Relaxed structures from a DFT study of a Si dangling bond (backed by two O and one Si) near the interface of SiO2 on Si0.75Ge0.25(110) strained to Si

They can include metastable forms and reference structures, such as a clean host or a free molecule. Learned potentials proposed many of the starting structures, and made any amorphous part.

A reaction's end (Ge24H8O73Si128), relaxed in HSE06:
233
Lattice="10.8886 0 0 0 11.5491 0 -0.1192 0.8476 31.2664" pbc="T T T"
Si 1.503 0.323 0.643
Si 1.508 4.09 0.561
Si 7.966 6.081 0.641
Si 7.936 2.166 0.655
Si 2.859 6.037 0.684
Si 1.467 7.903 0.662
Si 2.731 9.882 0.726
Si 2.905 2.205 0.795
Si 8.065 9.942 0.81
Si 6.628 0.225 0.868
Si 6.686 4.138 0.852
Si 6.71 8.036 0.85
Si 0.003 0.304 2.516
Si 9.497 2.204 2.47
Si 0.017 4.122 2.464
Si 9.494 6.024 2.471
Ge 0.014 7.952 2.576
Si 9.539 9.927 2.619
Si 4.025 6.048 2.717
Si 3.99 9.907 2.71
Si 5.348 0.249 2.796
Si 4.053 2.183 2.802
Ge 5.405 4.127 2.824
Ge 5.393 7.995 2.803
Si 1.235 0.27 4.547
Si 8.16 2.194 4.47
Si 1.284 4.163 4.492
Si 8.203 6.044 4.497
Si 6.787 0.29 4.623
Si 2.667 6.048 4.606
Si 1.298 7.943 4.614
Ge 2.643 9.903 4.646
Ge 8.186 9.904 4.602
Ge 2.609 2.2 4.651
Si 6.862 4.131 4.668
Si 6.827 7.944 4.676
Si 10.85 0.242 6.511
Ge 9.466 2.168 6.481
Ge -0.021 4.151 6.495
Si 4.083 6.043 6.501
Si 9.498 6.09 6.464
Si 5.459 0.256 6.562
Ge 4.078 2.208 6.592
Si 5.471 4.145 6.557
Si 5.434 7.971 6.571
Si 10.862 7.98 6.55
Si 4.085 9.898 6.566
Si 9.512 9.888 6.58
Ge 8.122 6.063 8.418
Ge 1.347 0.265 8.468
Si 6.792 0.264 8.487
Si 2.702 2.221 8.53
Si 8.124 2.188 8.465
Si 1.336 4.106 8.477
Si 6.775 4.1 8.49
Ge 2.718 6.05 8.468
Si 1.339 7.997 8.472
Si 6.748 8.007 8.523
Si 2.74 9.872 8.5
Si 8.145 9.897 8.493
Si 9.489 2.186 10.386
Si -0.012 4.083 10.402
Si 4.078 6.087 10.423
Ge 9.546 6.062 10.391
Si 0.019 8.021 10.423
Si 9.514 9.899 10.405
Si -0.035 11.818 10.431
Ge 5.404 11.813 10.439
Si 4.01 2.2 10.461
Ge 5.416 4.123 10.453
Si 5.431 7.986 10.475
Si 4.036 9.859 10.465
Si 8.134 2.191 12.31
Si 1.32 4.099 12.34
Ge 2.676 6.065 12.343
Si 1.347 11.802 12.348
Si 2.677 2.185 12.386
Si 6.785 4.091 12.403
Ge 8.136 6.052 12.376
Si 1.308 8.022 12.395
Si 6.745 7.992 12.43
Si 2.71 9.898 12.41
Ge 8.163 9.898 12.378
Si 6.778 11.834 12.393
Ge 9.526 2.215 14.238
Si 4.057 2.168 14.288
Si 5.425 4.068 14.315
Si 0.012 4.152 14.283
Ge 4.104 6.066 14.321
Si 9.535 6.064 14.296
Si -0.025 7.98 14.34
Ge 0.02 11.777 14.336
Si 5.419 11.825 14.31
Si 5.429 8.035 14.389
Si 4.034 9.919 14.378
Si 9.487 9.861 14.365
Si 1.464 4.096 16.134
Si 2.783 2.165 16.245
Si 6.747 4.086 16.241
Ge 8.079 6.054 16.183
Si 8.076 9.909 16.246
Si 6.755 11.825 16.238
Ge 8.205 2.189 16.254
Si 2.731 6.033 16.254
Ge 1.309 7.972 16.347
Si 1.359 11.848 16.322
Si 6.692 8.02 16.386
Si 2.713 9.923 16.363
Si 0.198 4.19 18.05
Si 9.524 5.934 18.036
Si 4.123 2.179 18.191
Si 9.674 2.326 18.16
Si 5.457 4.101 18.206
Si 4.046 5.978 18.185
Si 10.653 7.98 18.22
Si 9.408 9.979 18.153
Si -0.028 11.814 18.246
Si 5.455 11.793 18.195
Si 5.28 7.945 18.363
Si 3.999 9.978 18.368
O 8.612 5.497 19.341
H 3.204 2.175 19.365
O 8.647 2.751 19.376
O 1.062 4.318 19.462
O 3.13 5.948 19.547
O 8.531 10.117 19.545
O 6.433 11.725 19.518
O 6.401 4.097 19.562
O 0.855 11.593 19.616
O 3.128 10.295 19.743
O 6.071 7.678 19.803
Si 7.975 4.123 19.917
Si 1.919 5.325 20.402
Si 7.426 10.862 20.449
Si 0.28 7.927 20.491
Si 1.772 10.657 20.568
O 1.016 6.547 20.936
O 1.085 9.253 20.963
H 9.855 7.956 21.157
Si 6.099 8.2 21.328
O 6.655 9.716 21.288
O 8.269 4.128 21.479
O 8.081 11.896 21.502
O 2.488 4.527 21.672
O 4.625 8.248 22.01
O 1.949 11.457 21.951
O 6.97 7.224 22.303
O 3.066 2.112 22.559
O 4.939 3.969 22.562
Si 3.344 3.692 22.728
Si 8.712 4.598 22.935
Si 7.698 0.832 22.995
O 6.606 2.011 22.993
O 9.164 6.159 23.006
Si 2.073 0.984 23.149
H 0.966 7.882 23.339
O 9.951 3.717 23.45
Si 8.087 7.274 23.492
O 0.696 1.685 23.635
Si 6.074 3.409 23.585
H 0.464 7.382 23.565
Si 4.443 8.36 23.616
O 8.411 8.864 23.662
O 9.026 1.273 23.769
O 7.352 4.378 23.803
O 7.015 11.163 23.769
O 3.208 9.311 23.987
Si 10.201 2.289 24.176
O 4.096 6.891 24.218
O 2.936 4.053 24.262
O 5.821 8.93 24.258
Si 7.23 9.719 24.41
O 2.703 11.809 24.458
H 0.42 9.255 24.7
O 0.808 10.11 24.885
O 5.337 3.26 25.028
Si 2.408 10.304 24.987
O 7.834 6.848 25.055
Si 3.9 3.802 25.548
O 10.111 2.538 25.782
Si 3.611 6.704 25.755
O 2.011 6.939 25.89
O 7.602 9.947 25.963
O 10.293 7.139 26.146
O 9.058 4.879 26.34
O 4.028 5.238 26.29
Si 8.81 6.474 26.295
H 6.653 0.718 26.477
O 3.263 2.701 26.522
O 2.908 10.056 26.511
O 4.371 7.851 26.586
Si 9.465 3.443 26.958
Si 0.806 7.046 26.956
Si 6.782 10.906 26.994
O 5.341 10.258 27.221
Si 4.09 9.277 27.293
O 8.142 2.804 27.649
O 8.133 7.039 27.644
O 1.396 1.322 27.817
O 0.871 5.798 27.95
O 1.01 8.335 27.889
Si 2.664 2.304 27.954
O 10.494 3.601 28.198
O 7.51 10.919 28.433
O 9.893 12.05 28.578
O 2.185 3.655 28.712
O 9.696 9.453 28.734
O 3.762 1.52 28.847
Si 0.798 4.473 28.839
O 3.862 8.879 28.849
O 7.397 4.959 28.945
Si 7.471 3.364 29.014
Si 7.429 6.555 29.007
Si 0.565 12.137 28.985
O 5.948 2.857 29.107
O 5.921 7.14 29.096
Si 0.37 9.203 29.071
O 1.131 10.63 29.149
Si 8.949 10.839 29.105
Si 4.81 2.086 29.935
Si 4.767 7.986 29.858
O 8.32 2.925 30.333
O 8.315 6.99 30.305
O 0.688 1.339 30.415
O 0.553 4.839 30.394
O 0.496 8.527 30.53
O 3.781 6.984 30.664
O 8.846 10.924 30.708
O 5.515 0.925 30.806
O 3.995 3.064 30.931
O 5.515 8.995 30.87
H 3.563 10.749 30.86
H 5.59 5.028 31.004
